Relaxed crystal structures

Re2CuAl2 (I4/mmm), relaxed in r2SCAN:
{"group": "I4/mmm", "cell": {"a": 2.96, "c": 15.7}, "sites": [["Cu", "2a", 0, 0, 0], ["Al", "4e", 0, 0, 0.4046], ["Re", "4e", 0, 0, 0.2]]}

W2CuAl2 (I4/mmm), relaxed in r2SCAN:
{"group": "I4/mmm", "cell": {"a": 3.198, "c": 14.361}, "sites": [["Cu", "2a", 0, 0, 0], ["Al", "4e", 0, 0, 0.4031], ["W", "4e", 0, 0, 0.2017]]}

Re8Cu3Al8 (I4/mmm), no spin, relaxed in r2SCAN:
{"group": "I4/mmm", "cell": {"a": 4.18, "c": 31.197}, "sites": [["Cu", "2a", 0, 0, 0], ["Al", "8g", 0, 0.5, 0.0451], ["Re", "4e", 0, 0, 0.0974], ["Re", "4e", 0, 0, 0.3992], ["Re", "8g", 0, 0.5, 0.149], ["Al", "4e", 0, 0, 0.2018], ["Al", "4e", 0, 0, 0.2981], ["Cu", "4d", 0, 0.5, 0.25]]}

Re9Cu3Al8 (I4/mmm), relaxed in r2SCAN:
{"group": "I4/mmm", "cell": {"a": 4.18, "c": 31.78}, "sites": [["Re", "2a", 0, 0, 0], ["Cu", "2b", 0, 0, 0.5], ["Al", "8g", 0, 0.5, 0.0489], ["Re", "4e", 0, 0, 0.1009], ["Re", "4e", 0, 0, 0.3977], ["Re", "8g", 0, 0.5, 0.1507], ["Al", "4e", 0, 0, 0.2027], ["Al", "4e", 0, 0, 0.2971], ["Cu", "4d", 0, 0.5, 0.25]]}

Re3Al2 (I4/mmm), relaxed in r2SCAN:
{"group": "I4/mmm", "cell": {"a": 3.002, "c": 15.806}, "sites": [["Re", "2a", 0, 0, 0], ["Al", "4e", 0, 0, 0.4022], ["Re", "4e", 0, 0, 0.2026]]}

Sc3Hf8Cu8 (I4/mmm), relaxed in r2SCAN:
{"group": "I4/mmm", "cell": {"a": 3.218, "c": 64.868}, "sites": [["Sc", "2a", 0, 0, 0], ["Cu", "4e", 0, 0, 0.474], ["Hf", "4e", 0, 0, 0.0511], ["Hf", "4e", 0, 0, 0.4172], ["Cu", "4e", 0, 0, 0.1079], ["Sc", "4e", 0, 0, 0.3661], ["Cu", "4e", 0, 0, 0.1597], ["Hf", "4e", 0, 0, 0.3151], ["Hf", "4e", 0, 0, 0.2164], ["Cu", "4e", 0, 0, 0.2594]]}
